Relaxed point defects in In4S5Se (Imma)

Each is one defect in a periodic cell, named by the atoms that it adds and removes. Nearby atoms may have rearranged, and its site needn't be the most stable one. Unless it was free, the lattice is the bulk crystal's, which may come from another functional.

One interstitial S atom (In32S41Se8, charge +3, atomic moments summing to 0.7 μB), loosely relaxed in r2SCAN:
81
Lattice="-7.733 -7.6822 0 7.733 -7.6822 0 -3.8665 -3.8411 16.3853" pbc="T T T"
S 1.889 -13.458 0.052
S -1.835 -13.436 0.054
In 0.037 -11.505 0.083
In -7.715 -7.708 0.099
In 0.041 -7.662 0.051
S -1.877 -5.779 0.064
S 1.934 -5.754 0.064
In 0.02 -3.871 0.051
In -3.839 -9.604 1.494
In 3.891 -9.605 1.479
In 1.857 -13.473 2.724
In -1.802 -13.411 2.725
Se 0.047 -11.498 2.707
Se -7.724 -7.706 2.717
Se 0.051 -7.698 2.687
In -1.807 -5.799 2.734
In 1.864 -5.731 2.734
Se 0.008 -3.831 2.686
S 3.9 -7.488 2.804
S -3.845 -4.039 2.805
S -3.833 -11.666 2.897
S -3.845 -7.541 2.896
S -2.105 -13.427 5.389
In 3.885 -11.401 5.386
S 2.053 -9.6 5.423
S 5.72 -9.603 5.43
In 3.89 -7.803 5.386
S -5.578 -5.776 5.388
S -2.107 -5.778 5.389
S 2.159 -5.744 5.388
In -3.832 -11.369 5.538
In -3.841 -7.835 5.538
S -5.685 -9.606 5.671
S -1.992 -9.598 5.681
In 0.026 -13.439 6.654
In 0.026 -5.76 6.65
In 1.934 -9.604 7.887
In -1.901 -1.921 7.894
S 3.881 -11.419 8.074
S 3.883 -7.785 8.072
S -7.777 -11.456 8.2
S 0.084 -11.451 8.207
S -3.842 -11.418 8.229
In -5.815 -9.606 8.186
In -1.881 -9.596 8.199
S -7.774 -7.751 8.194
S -3.849 -7.784 8.228
S 0.087 -7.748 8.203
In -3.846 -13.481 9.568
In -3.844 -5.723 9.568
S -1.979 -17.272 10.592
S 2.033 -9.586 10.608
S -6.14 -9.6 10.74
S -1.539 -9.593 10.748
In -0.009 -15.343 10.827
In -7.751 -11.532 10.835
In 0.062 -11.531 10.841
In 0.063 -7.651 10.835
S -5.912 -13.441 11.009
S -1.768 -13.443 11.001
S 1.818 -13.431 11.007
S -1.776 -5.747 11.01
S 3.888 -9.675 11.575
S -0.032 -15.232 13.488
S -7.769 -11.665 13.493
S 0.086 -11.663 13.496
S 0.083 -7.539 13.495
In -5.744 -13.336 13.748
In -1.94 -13.34 13.727
In -5.739 -5.884 13.736
Se -3.842 -15.221 13.816
Se -3.839 -11.469 13.76
Se -3.839 -7.754 13.761
In -1.945 -5.876 13.75
Se -3.846 -3.997 13.839
In -7.72 -9.61 14.963
In 0.045 -9.601 14.962
S -1.945 -13.423 16.342
S -5.727 -13.421 16.362
S -5.734 -5.792 16.351
S -1.951 -5.79 16.363

In in place of one Se atom (In33S40Se7, charge +1), loosely relaxed in r2SCAN:
80
Lattice="-7.733 -7.6822 0 7.733 -7.6822 0 -3.8665 -3.8411 16.3853" pbc="T T T"
S -1.907 -13.423 0.024
In -7.61 -7.652 0.037
In -0.007 -7.663 0.009
S -1.846 -5.713 0.033
S 1.871 -5.728 0.114
In 3.931 -9.615 1.446
In -3.813 -9.543 1.369
In -2.165 -13.155 2.543
In -6.524 -6.68 2.533
Se 0.083 -11.889 2.65
Se -0.121 -7.596 2.675
In -2.02 -5.65 2.658
Se -0.055 -3.746 2.669
S -4.03 -7.559 2.845
In 1.77 -5.757 2.766
S -3.974 -3.959 2.832
S -4.033 -11.546 2.911
S 3.93 -7.49 2.853
In -7.741 -8.962 4.141
S -2.098 -13.465 5.317
S -5.715 -5.858 5.253
S -2.168 -5.739 5.335
In 3.712 -11.454 5.403
S 2.101 -5.738 5.38
In -3.883 -7.777 5.524
In 3.851 -7.769 5.516
In -3.791 -11.455 5.608
S -2.074 -9.581 5.647
S 2.032 -9.558 5.612
S 5.641 -9.643 5.644
S -5.679 -9.66 5.72
In 0.016 -13.434 6.715
In -0.054 -5.735 6.692
S 3.854 -11.462 8.089
S -7.733 -11.439 8.207
S -3.86 -11.441 8.206
S -0.004 -11.44 8.168
In 1.937 -9.596 8.161
In -1.916 -9.548 8.192
S -7.756 -7.764 8.193
S -3.881 -7.726 8.168
S 0.012 -7.713 8.177
S 3.894 -7.744 8.15
In -1.949 -1.953 8.243
In -5.791 -9.582 8.284
In -3.851 -13.455 9.684
In -3.86 -5.714 9.661
S -1.808 -9.574 10.718
S 1.862 -9.591 10.691
In 0.017 -11.36 10.842
S -9.561 -9.599 10.76
S -5.912 -9.574 10.783
In -7.724 -11.382 10.891
In -7.749 -7.779 10.862
In 0.038 -7.805 10.854
S -5.96 -13.44 11.004
S -1.735 -13.411 10.992
S 1.761 -13.399 10.971
S -1.733 -5.739 10.969
S 0.05 -15.11 13.474
S -7.678 -11.669 13.515
S 0.003 -11.615 13.506
S 0.02 -7.505 13.49
In -5.665 -5.687 13.637
In -2.016 -5.719 13.615
Se -3.805 -15.355 13.716
In -5.661 -13.445 13.682
In -2.006 -13.384 13.674
Se -3.857 -11.472 13.743
Se -3.852 -7.658 13.676
Se 3.895 -11.463 13.753
In -7.653 -9.52 14.817
In -0.038 -9.552 14.925
S -9.522 -9.545 16.35
In -3.854 -7.646 16.317
S -1.911 -5.823 16.268
S -5.694 -5.713 16.344
In -3.667 -15.435 16.36
S -5.66 -13.497 16.371
S -1.96 -13.385 16.366

In in place of one Se atom (In33S40Se7, charge +3), relaxed in r2SCAN:
80
Lattice="-7.733 -7.6822 0 7.733 -7.6822 0 -3.8665 -3.8411 16.3853" pbc="T T T"
S -1.836 -13.489 0.101
S 1.836 -13.492 0.103
S -1.909 -5.725 0.089
S 1.903 -5.722 0.081
In -3.907 -9.526 1.366
In 3.9 -9.528 1.365
Se 0.001 -7.706 2.622
In -2.058 -13.248 2.697
In 2.062 -13.247 2.702
Se 0.001 -11.653 2.665
In -1.852 -5.806 2.734
In 1.857 -5.807 2.722
Se 0 -3.836 2.651
S -3.962 -11.572 2.846
S -3.767 -3.888 2.85
S -3.955 -7.512 2.866
S 3.956 -7.512 2.863
In -7.733 -8.814 3.815
S -2.1 -13.449 5.325
S -5.634 -5.768 5.327
S 2.123 -5.748 5.349
S -2.123 -5.749 5.356
In -3.889 -11.401 5.549
In 3.893 -11.402 5.55
S -5.749 -9.579 5.638
S -2.1 -9.603 5.624
S 2.102 -9.604 5.62
S 5.747 -9.574 5.632
In -3.88 -7.788 5.557
In 3.874 -7.783 5.556
In -0.002 -13.417 6.724
In 0.003 -5.748 6.718
In -1.917 -17.265 8.246
S -7.733 -11.44 8.198
S -3.895 -11.445 8.163
S -0.001 -11.438 8.173
S 3.893 -11.445 8.162
In -1.935 -9.593 8.18
In 1.939 -9.596 8.176
S -3.892 -7.75 8.166
S 0.007 -7.752 8.16
S -7.736 -7.734 8.196
S 3.888 -7.743 8.169
In -5.818 -9.588 8.256
In -3.872 -13.435 9.683
In -3.868 -5.76 9.672
S -1.833 -9.606 10.715
S 1.839 -9.612 10.712
In -0.004 -11.382 10.842
S -9.57 -9.606 10.765
S -5.91 -9.607 10.778
In 0.01 -7.842 10.834
In -7.738 -11.391 10.871
In -7.746 -7.831 10.882
S -5.994 -13.454 11.001
S 1.72 -13.461 10.962
S -1.749 -13.444 11.003
S -1.723 -5.789 10.958
Se 3.866 -11.509 13.424
S -7.755 -11.701 13.536
S 0.011 -11.686 13.516
S 0.005 -7.551 13.528
S -0.015 -15.22 13.553
In -5.704 -13.451 13.634
In -2.041 -13.439 13.633
In -5.711 -5.787 13.584
In -2.033 -5.807 13.578
Se -3.867 -15.394 13.742
Se -3.878 -11.503 13.717
Se -3.879 -7.714 13.72
In -7.73 -9.63 14.915
In -0.005 -9.626 14.911
In 3.868 -11.415 15.965
S -5.769 -13.441 16.329
S -1.971 -13.435 16.327
In -3.873 -11.486 16.343
In -3.872 -7.65 16.349
S -5.653 -5.64 16.331
S -2.085 -5.646 16.327
In -3.865 -15.318 16.364

In in place of one Se atom (In33S40Se7, charge +5), loosely relaxed in r2SCAN:
80
Lattice="-7.733 -7.6822 0 7.733 -7.6822 0 -3.8665 -3.8411 16.3853" pbc="T T T"
S -1.854 -13.492 0.06
S 1.841 -13.489 0.064
S -1.849 -5.64 0.076
S 1.852 -5.643 0.07
In -3.946 -9.509 1.342
In 3.937 -9.506 1.343
In -2.113 -13.218 2.63
In 2.104 -13.213 2.635
Se -0.002 -7.666 2.634
Se -0.007 -11.693 2.65
In -1.831 -5.756 2.702
In 1.832 -5.758 2.698
S -3.935 -7.471 2.83
S 3.932 -7.474 2.837
Se 0.002 -3.729 2.765
S -3.98 -11.538 2.862
S -3.757 -3.857 2.861
In 0.004 -2.894 5.205
S -2.101 -13.454 5.296
S -5.636 -5.768 5.297
S -2.08 -5.669 5.334
S 2.084 -5.669 5.332
In 3.724 -11.383 5.546
In 3.723 -7.65 5.544
In -3.725 -7.649 5.531
In -3.715 -11.383 5.551
S -5.56 -9.524 5.636
S -2.017 -9.522 5.646
S 2.02 -9.528 5.646
S 5.567 -9.524 5.633
In -0.003 -13.438 6.722
In 0.004 -5.991 6.719
S 0.005 -3.685 7.699
S 3.873 -11.441 8.143
S -7.736 -7.805 8.142
S -3.846 -7.709 8.145
S -0.009 -11.46 8.175
S -3.868 -11.442 8.15
In -1.929 -9.606 8.222
In 1.933 -9.625 8.224
S 3.846 -7.711 8.161
In -2.007 -17.233 8.256
In -5.721 -9.55 8.258
S 0.015 -7.806 8.263
In -3.87 -13.417 9.701
In -3.866 -5.739 9.683
S -9.546 -9.635 10.739
S -5.908 -9.618 10.743
In -0.03 -11.381 10.85
S -1.846 -9.601 10.75
S 1.835 -9.625 10.752
In -7.749 -7.812 10.843
S 1.695 -13.455 10.907
In 0.017 -7.857 10.932
S -1.668 -5.726 10.884
S -6.009 -13.412 10.99
S -1.751 -13.447 11.002
In -7.71 -11.354 11.027
Se 3.859 -11.472 13.362
S -0.009 -15.194 13.512
S -0.009 -11.663 13.521
Se -3.877 -7.678 13.496
S -0.004 -7.5 13.542
In -2.042 -5.751 13.504
In -5.726 -5.746 13.518
In -5.688 -13.421 13.648
In -2.042 -13.415 13.646
S -7.743 -11.664 13.596
Se -3.87 -15.366 13.738
Se -3.875 -11.474 13.737
In -7.715 -9.551 14.919
In -0.027 -9.594 14.892
In 3.861 -11.402 15.897
In -3.866 -7.658 16.081
S -5.774 -13.421 16.343
S -1.96 -13.426 16.336
S -5.617 -5.67 16.283
S -2.128 -5.666 16.282
In -3.875 -15.304 16.358
In -3.866 -11.498 16.361

In in place of one S atom (In33S39Se8, charge +1), relaxed in r2SCAN:
80
Lattice="-7.733 -7.6822 0 7.733 -7.6822 0 -3.8665 -3.8411 16.3853" pbc="T T T"
In 0.008 -7.671 0.021
S -1.902 -5.765 0.042
In -0.002 -3.845 0.013
In -0.007 -15.351 0.086
S 1.854 -13.454 0.124
S -1.886 -13.439 0.068
In 0.003 -11.535 0.105
S 1.875 -5.751 0.087
In -3.852 -9.604 1.477
In 3.88 -9.603 1.477
Se -0.057 -15.395 2.722
In -1.877 -13.44 2.736
Se -0.046 -11.501 2.74
Se -0.037 -7.701 2.671
In -1.872 -5.77 2.699
Se -0.054 -3.814 2.661
In 1.778 -13.465 2.788
S 3.812 -7.5 2.829
In 1.781 -5.74 2.75
S -3.918 -4.025 2.828
S -3.899 -11.673 2.873
S -3.894 -7.536 2.874
S 5.692 -9.6 5.275
S -2.136 -13.447 5.413
In 3.844 -11.387 5.436
In 3.832 -7.818 5.438
S -5.587 -5.773 5.42
S -2.123 -5.762 5.391
S 2.131 -5.752 5.399
In -3.841 -11.363 5.498
In -3.824 -7.848 5.499
S -5.699 -9.602 5.633
S -1.987 -9.611 5.598
S 2.025 -9.607 5.63
In 0.002 -13.413 6.691
In 0.002 -5.802 6.69
In -1.781 -1.918 7.722
S -7.754 -11.452 8.216
S 0.063 -11.456 8.241
S -3.838 -11.392 8.177
S 4.018 -11.349 8.174
In -5.773 -9.602 8.163
In -1.855 -9.609 8.155
In 2.005 -9.61 8.163
S 4.009 -7.858 8.172
S -7.754 -7.758 8.224
S -3.831 -7.817 8.18
S 0.063 -7.759 8.24
In -3.855 -13.46 9.529
In -3.852 -5.748 9.53
S -6.13 -9.609 10.732
S -1.783 -9.61 10.75
In -7.588 -11.642 10.827
S 1.878 -9.609 10.75
In -7.595 -7.582 10.84
In -0.01 -11.412 10.896
In -0.01 -7.81 10.896
S -5.901 -13.536 11.019
S -1.766 -13.504 10.974
S 1.827 -13.369 11.016
S -1.761 -5.713 10.975
In -3.184 -17.28 11.672
S -0.029 -15.239 13.474
S -7.76 -11.661 13.467
S 0.023 -11.692 13.516
S 0.025 -7.52 13.517
In -5.728 -13.421 13.696
In -1.996 -13.436 13.692
Se -3.853 -11.532 13.735
Se -3.855 -7.681 13.729
In -5.729 -5.792 13.686
In -1.996 -5.779 13.692
Se -3.851 -15.377 13.772
Se -3.851 -3.835 13.758
In -0.03 -9.606 14.939
In -7.782 -9.612 14.951
S -5.745 -13.458 16.322
S -1.982 -13.465 16.333
S -5.753 -5.746 16.31
S -1.981 -5.739 16.335

In in place of one S atom (In33S39Se8, charge +3), relaxed in r2SCAN:
80
Lattice="-7.733 -7.6822 0 7.733 -7.6822 0 -3.8665 -3.8411 16.3853" pbc="T T T"
S 1.901 -13.453 0.048
In 0.028 -7.675 0
S -1.875 -5.772 0.033
S 1.916 -5.755 0.025
S -1.842 -13.441 0.051
In 0.036 -11.538 0.068
In -7.703 -7.673 0.065
In -3.849 -9.604 1.462
In 3.878 -9.6 1.451
Se 0.022 -7.695 2.644
Se 0.002 -3.823 2.638
In 1.842 -13.463 2.743
In -1.817 -13.431 2.736
Se 0.024 -11.507 2.702
Se -7.724 -7.702 2.698
In -1.819 -5.775 2.71
In 1.838 -5.74 2.698
S 3.861 -7.504 2.818
S -3.869 -4.017 2.82
S -3.856 -11.671 2.873
S -3.852 -7.538 2.875
S -2.141 -13.453 5.4
In 3.833 -11.392 5.425
S 5.685 -9.598 5.353
In 3.82 -7.811 5.421
S -5.601 -5.78 5.418
S -2.131 -5.755 5.384
S 2.117 -5.743 5.394
In -3.86 -11.375 5.51
In -3.844 -7.834 5.512
S 2.022 -9.606 5.618
S -5.702 -9.6 5.669
S -2.014 -9.608 5.667
In -0.015 -13.432 6.677
In -0.013 -5.778 6.674
In -1.847 -1.92 7.78
In 1.96 -9.606 8.136
S 0.052 -11.478 8.233
S -7.792 -11.423 8.237
S -3.866 -11.445 8.201
S 3.977 -11.377 8.168
In -5.787 -9.607 8.184
In -1.883 -9.609 8.184
S -7.789 -7.787 8.238
S -3.862 -7.77 8.2
S 3.972 -7.832 8.164
S 0.051 -7.734 8.229
In -3.79 -13.473 9.578
In -3.787 -5.742 9.574
S -6.126 -9.609 10.749
S -1.755 -9.608 10.733
S 1.915 -9.607 10.724
In -7.568 -11.641 10.834
In -7.566 -7.578 10.836
In 0.034 -11.403 10.872
In 0.034 -7.813 10.871
S -5.87 -13.532 10.995
S -1.719 -13.494 10.994
S 1.86 -13.367 10.99
S -1.721 -5.719 10.995
In -3.158 -17.288 11.699
S -0.021 -15.232 13.466
S -7.75 -11.663 13.466
S 0.037 -11.681 13.498
S 0.039 -7.529 13.496
Se -3.847 -15.368 13.725
In -5.72 -13.421 13.713
In -2 -13.416 13.69
Se -3.865 -11.53 13.716
Se -3.867 -7.677 13.715
In -5.724 -5.788 13.706
In -1.996 -5.798 13.697
Se -3.846 -3.848 13.726
In -7.709 -9.608 14.934
In 0.041 -9.603 14.939
S -5.724 -13.468 16.326
S -1.967 -13.465 16.31
S -5.731 -5.739 16.316
S -1.968 -5.747 16.319
In -3.851 -7.694 16.381

In in place of one S atom (In33S39Se8, charge +5), relaxed in r2SCAN:
80
Lattice="-7.733 -7.6822 0 7.733 -7.6822 0 -3.8665 -3.8411 16.3853" pbc="T T T"
In -0.034 -15.149 0.03
S -1.933 -13.323 0.042
S 1.832 -13.285 0.05
In 0.009 -7.517 0.016
S 1.814 -5.609 0.036
In -0.075 -11.34 0.053
In -0.022 -3.626 0.059
In 3.884 -9.583 1.436
In -3.811 -9.823 1.56
S -3.817 -7.451 2.394
Se -0.084 -7.649 2.619
In 1.752 -13.355 2.658
Se -0.091 -11.424 2.668
Se -7.724 -7.709 2.653
In 1.802 -5.773 2.744
Se -0.006 -3.746 2.656
In -1.83 -13.5 2.76
S -3.864 -4.003 2.812
S -3.872 -11.787 2.917
S 3.829 -7.536 2.853
In -1.807 -5.667 2.91
S -5.583 -5.782 5.293
S -2.129 -13.456 5.396
S -5.632 -9.562 5.384
S -2.152 -5.75 5.442
S 2.108 -5.735 5.375
In -3.796 -11.381 5.536
In 3.765 -11.349 5.496
In 3.803 -7.829 5.514
S 5.628 -9.624 5.647
S 1.946 -9.585 5.654
S -2.027 -9.548 5.675
In -3.839 -7.764 5.7
In 0.03 -13.402 6.632
In 0.031 -5.788 6.72
In -5.885 -9.641 7.849
S -7.73 -7.813 8.066
S -0.052 -11.488 8.198
S 3.782 -11.499 8.179
S -7.732 -11.4 8.193
S -3.971 -11.408 8.209
In 5.662 -9.655 8.168
In -1.982 -9.616 8.221
In 1.87 -9.594 8.188
S -0.063 -7.734 8.233
S 3.821 -7.733 8.177
S -4.005 -7.816 8.286
In -3.941 -13.448 9.661
In -3.961 -5.755 9.706
In -0.14 -15.395 10.551
S -9.592 -9.571 10.716
S 1.81 -9.599 10.741
In -7.83 -11.394 10.79
In -0.023 -11.357 10.808
S -1.879 -9.62 10.758
In -0.037 -7.84 10.838
S -6.049 -13.382 11.019
S -6.042 -9.469 11.028
S -1.787 -5.747 10.995
S -1.775 -13.453 11.053
S 1.651 -13.465 11.089
In -5.594 -9.611 13.429
S -0.04 -11.687 13.517
S -0.051 -7.546 13.494
In -5.764 -13.53 13.61
In 2.158 -13.015 13.618
S -7.606 -11.554 13.62
In -1.881 -5.668 13.601
In -2.022 -13.376 13.675
Se -3.861 -11.519 13.711
Se -3.978 -7.488 13.742
Se -3.639 -3.664 13.732
Se -3.785 -15.314 13.771
In -0.054 -9.591 14.974
S -5.829 -9.47 15.958
In -7.856 -10.962 16.139
S 1.973 -13.318 16.245
S -9.569 -13.281 16.28
S -5.834 -13.276 16.273
S -1.979 -13.331 16.284

In in place of one S atom (In33S39Se8, charge -1), loosely relaxed in r2SCAN:
80
Lattice="-7.733 -7.6822 0 7.733 -7.6822 0 -3.8665 -3.8411 16.3853" pbc="T T T"
S -1.849 -13.433 0.035
In -0.027 -3.932 0.029
In 0.001 -7.785 0.114
S 1.894 -5.841 0.115
S -1.843 -1.964 0.084
In -0.025 -0.106 0.109
S -5.889 -5.925 0.188
S -1.849 -5.906 0.226
In -3.834 -9.602 1.462
In 3.88 -9.597 1.506
Se 0.045 -11.501 2.625
In -1.821 -13.397 2.688
Se 0.027 -3.887 2.691
Se -0.057 -15.396 2.764
In 1.807 -13.501 2.793
Se 0.062 -7.786 2.762
In -1.792 -5.838 2.804
In 1.854 -5.808 2.751
S -3.851 -11.669 2.869
S -3.864 -7.565 2.907
S 3.894 -7.51 2.871
S -3.876 -4.021 2.857
S -2.108 -13.391 5.365
In 3.85 -11.328 5.431
S -2.135 -5.75 5.392
S -5.622 -5.745 5.404
S 2.137 -5.732 5.381
In -3.884 -11.328 5.486
In 3.913 -7.764 5.517
S -5.739 -9.563 5.649
S -2.049 -9.558 5.628
S 5.716 -9.579 5.597
S 2.051 -9.527 5.596
In -3.897 -7.798 5.565
In -0.018 -13.443 6.721
In 0.006 -5.76 6.667
S 3.831 -11.454 8.051
S -3.885 -11.412 8.112
S 0.005 -11.405 8.121
In 1.955 -9.54 8.135
S 3.886 -7.702 8.145
In -1.947 -1.994 8.118
S -7.735 -11.492 8.18
In -5.825 -9.607 8.197
In -1.944 -9.566 8.169
S -7.784 -7.753 8.207
S -3.882 -7.734 8.195
S 0.004 -7.723 8.173
In -3.958 -13.373 9.612
In -3.856 -5.681 9.635
S -9.725 -9.756 10.616
S -5.976 -9.675 10.709
S -1.788 -9.605 10.695
S 1.885 -9.554 10.671
In -0.222 -15.534 10.808
In 0.09 -11.366 10.75
In 0.018 -7.823 10.845
S 1.782 -13.36 10.88
S -1.863 -13.268 10.896
In -7.812 -11.417 10.873
S -6.002 -13.452 11.009
S -1.763 -5.802 11
In -2.164 -12.971 13.471
S -7.781 -11.809 13.545
S -0.074 -11.504 13.452
In -7.58 -7.624 13.495
S 0.087 -7.569 13.511
In -5.659 -5.705 13.632
Se -3.589 -15.239 13.681
In -5.713 -13.491 13.67
In -2.011 -5.788 13.703
Se 3.869 -11.518 13.809
Se -4.108 -11.359 13.815
Se -3.714 -7.777 13.778
In -0.026 -9.563 14.979
In -7.743 -9.787 15.089
S -1.869 -13.459 16.243
S -5.707 -13.545 16.34
In -3.707 -15.425 16.351
S -1.961 -5.828 16.382

In in place of one S atom (In33S39Se8, charge -3), loosely relaxed in r2SCAN:
80
Lattice="-7.733 -7.6822 0 7.733 -7.6822 0 -3.8665 -3.8411 16.3853" pbc="T T T"
S -1.893 -9.648 0.01
S 1.883 -1.972 0.003
S -1.931 -13.494 0.122
S 1.845 -9.643 0.139
In 0.035 -7.772 0.118
S 1.91 -5.801 0.126
S -1.898 -1.966 0.053
In -0.069 -0.098 0.077
S -5.911 -5.916 0.173
S -1.842 -5.907 0.174
In -3.873 -9.584 1.477
In 3.876 -9.599 1.533
In -1.843 -13.485 2.748
Se -0.031 -11.553 2.675
In 1.827 -5.764 2.743
Se 0.002 -3.838 2.658
In 1.781 -13.504 2.762
Se -7.778 -7.761 2.752
Se 0.021 -7.723 2.789
In -1.81 -5.79 2.759
S -3.867 -11.663 2.873
S -3.876 -7.534 2.901
S 3.858 -7.518 2.917
S -3.882 -4.032 2.878
S -2.106 -13.412 5.4
In -3.847 -11.308 5.443
In 3.854 -11.306 5.44
S -5.636 -5.725 5.398
S -2.134 -5.721 5.383
S 2.134 -5.715 5.374
In -3.878 -7.761 5.544
S -5.707 -9.547 5.604
S -2.027 -9.528 5.598
S 2.023 -9.533 5.61
S 5.711 -9.54 5.602
In 3.873 -7.759 5.559
In 0.003 -5.77 6.65
In -0.004 -13.445 6.755
S -3.851 -11.415 8.038
S 3.866 -11.419 8.037
S -7.734 -11.489 8.127
In -5.805 -9.636 8.139
In -1.932 -9.554 8.147
In -1.93 -1.937 8.143
S -0.009 -11.405 8.152
In 1.937 -9.571 8.157
S -7.732 -7.77 8.213
S -3.864 -7.716 8.15
S 0.007 -7.715 8.166
S 3.862 -7.71 8.167
In -3.902 -13.332 9.617
In -3.789 -5.661 9.595
S -9.621 -9.762 10.627
S -5.815 -9.774 10.621
S -1.848 -9.557 10.67
S 1.826 -9.582 10.673
S -1.83 -13.319 10.846
S 1.848 -13.308 10.781
In -7.725 -11.428 10.839
In -0.034 -11.366 10.853
In -7.702 -7.887 10.878
In 0.004 -7.815 10.863
S -5.981 -13.47 10.982
S -1.729 -5.779 10.977
S 0.032 -11.416 13.449
S -7.716 -11.751 13.521
S 0.015 -7.491 13.514
In -5.607 -5.734 13.472
In 0.029 -15.099 13.563
In -2.06 -13.411 13.617
In -5.713 -13.452 13.696
Se -3.654 -7.788 13.748
In -1.978 -5.774 13.711
Se -4.036 -15.459 13.769
Se -3.876 -11.538 13.821
Se -3.812 -3.854 13.786
In -0.016 -9.527 14.922
In -7.745 -9.666 15.012
In -3.847 -15.461 16.383
In -3.915 -7.769 16.362

In in place of one S atom (In33S39Se8, charge +2, atomic moments summing to 0.7 μB), relaxed in r2SCAN:
80
Lattice="-7.733 -7.6822 0 7.733 -7.6822 0 -3.8665 -3.8411 16.3853" pbc="T T T"
In 0.007 -7.67 0.013
S -1.9 -5.765 0.039
In -0.003 -3.846 0.008
In -0.002 -15.35 0.075
S 1.865 -13.451 0.085
S -1.877 -13.439 0.063
In 0.005 -11.533 0.09
S 1.884 -5.753 0.056
In -3.864 -9.605 1.471
In 3.865 -9.603 1.466
Se -0.036 -15.388 2.708
In -1.864 -13.44 2.736
Se -0.024 -11.511 2.724
Se -0.019 -7.697 2.659
In -1.859 -5.771 2.703
In 1.797 -5.74 2.731
Se -0.037 -3.818 2.653
In 1.8 -13.466 2.767
S 3.821 -7.504 2.824
S -3.905 -4.022 2.824
S -3.888 -11.671 2.875
S -3.882 -7.539 2.876
S 5.682 -9.601 5.323
S -2.145 -13.452 5.408
In 3.83 -11.392 5.434
In 3.818 -7.815 5.434
S -5.6 -5.777 5.415
S -2.134 -5.759 5.388
S 2.119 -5.75 5.395
In -3.849 -11.371 5.505
In -3.836 -7.841 5.507
S -2.001 -9.609 5.634
S 2.018 -9.607 5.635
S -5.698 -9.604 5.655
In -0.01 -13.418 6.684
In -0.011 -5.795 6.682
In -1.806 -1.92 7.756
S 0.057 -11.465 8.241
S -7.769 -11.443 8.222
S -3.852 -11.419 8.191
S 3.995 -11.367 8.173
In -5.777 -9.608 8.179
In -1.865 -9.607 8.169
In 1.989 -9.608 8.161
S -7.767 -7.769 8.227
S -3.848 -7.793 8.193
S 3.989 -7.842 8.172
S 0.057 -7.748 8.239
In -3.824 -13.464 9.559
In -3.823 -5.746 9.558
S -6.127 -9.61 10.745
S -1.775 -9.608 10.741
S 1.893 -9.609 10.747
In -7.585 -11.637 10.828
In -7.584 -7.584 10.833
In 0.005 -11.407 10.886
In 0.007 -7.812 10.887
S -5.892 -13.53 11.011
S -1.745 -13.502 10.988
S 1.838 -13.37 11.007
S -1.745 -5.715 10.989
In -3.175 -17.284 11.69
S -0.034 -15.237 13.47
S -7.765 -11.661 13.467
S 0.019 -11.687 13.51
S 0.02 -7.524 13.51
In -5.733 -13.42 13.708
In -2.009 -13.428 13.694
Se -3.869 -11.53 13.728
Se -3.871 -7.68 13.726
In -5.736 -5.791 13.701
In -2.007 -5.786 13.699
Se -3.861 -3.841 13.746
Se -3.861 -15.372 13.754
In -7.756 -9.61 14.946
In -0.005 -9.606 14.942
S -5.747 -13.46 16.328
S -1.988 -13.464 16.326
S -5.754 -5.743 16.319
S -1.987 -5.741 16.33

In in place of one S atom (In33S39Se8, charge +4, atomic moments summing to 0.6 μB), loosely relaxed in r2SCAN:
80
Lattice="-7.733 -7.6822 0 7.733 -7.6822 0 -3.8665 -3.8411 16.3853" pbc="T T T"
In -0.022 -15.161 0.033
In -0.081 -11.362 0.049
In 0.027 -7.547 0.049
S 1.833 -5.62 0.045
In 0 -3.64 0.044
S -1.935 -13.333 0.062
S 1.862 -13.297 0.063
In 3.873 -9.578 1.43
In -3.845 -9.833 1.589
S -3.855 -7.487 2.467
Se 0.014 -3.753 2.645
In 1.763 -13.349 2.665
Se -0.098 -11.434 2.666
Se -7.721 -7.689 2.657
Se -0.052 -7.666 2.655
In -1.824 -5.678 2.712
In -1.838 -13.496 2.771
In 1.801 -5.777 2.765
S -3.873 -3.983 2.807
S -3.876 -11.792 2.941
S 3.832 -7.542 2.858
S -5.593 -5.771 5.293
S -2.154 -5.76 5.342
S -2.137 -13.448 5.398
S 2.102 -5.743 5.394
In 3.799 -11.365 5.473
S -5.642 -9.568 5.493
In 3.806 -7.829 5.516
In -3.822 -11.379 5.557
S 1.967 -9.599 5.641
S 5.635 -9.617 5.626
S -2.028 -9.559 5.666
In -3.838 -7.764 5.653
In 0.024 -13.394 6.627
In -0.024 -5.791 6.681
In -5.841 -9.632 8.001
S -7.742 -7.793 8.042
In 5.684 -9.655 8.15
S -0.041 -11.479 8.193
S 3.794 -11.493 8.165
S -7.75 -11.419 8.158
S -3.925 -11.431 8.214
In -1.962 -9.595 8.208
In 1.88 -9.596 8.174
S -0.048 -7.73 8.222
S 3.825 -7.743 8.182
S -3.951 -7.77 8.255
In -3.928 -13.46 9.666
In -3.937 -5.741 9.7
In -0.1 -15.413 10.525
S -9.589 -9.557 10.705
S -1.869 -9.606 10.75
S 1.804 -9.598 10.729
In -7.818 -11.387 10.757
In -0.028 -11.359 10.809
S -6 -9.519 10.82
In -0.032 -7.827 10.843
S -1.766 -13.467 11.049
S -6.041 -13.393 11.015
S -1.778 -5.731 10.997
S 1.664 -13.464 11.079
In -5.755 -9.52 13.442
S -0.041 -11.69 13.514
S -0.047 -7.547 13.503
In -5.778 -13.515 13.621
In 2.16 -13.027 13.626
S -7.64 -11.554 13.601
In -1.903 -5.638 13.611
In -2.087 -13.331 13.655
Se -3.942 -11.467 13.737
Se 4.052 -11.312 13.738
Se -3.959 -7.48 13.735
Se -3.809 -15.313 13.773
In -0.041 -9.596 14.966
In -7.824 -10.998 16.161
S -1.983 -13.352 16.271
S -9.569 -13.268 16.296
S -5.871 -13.285 16.293
S 1.97 -13.318 16.25
S -5.773 -9.511 16.25
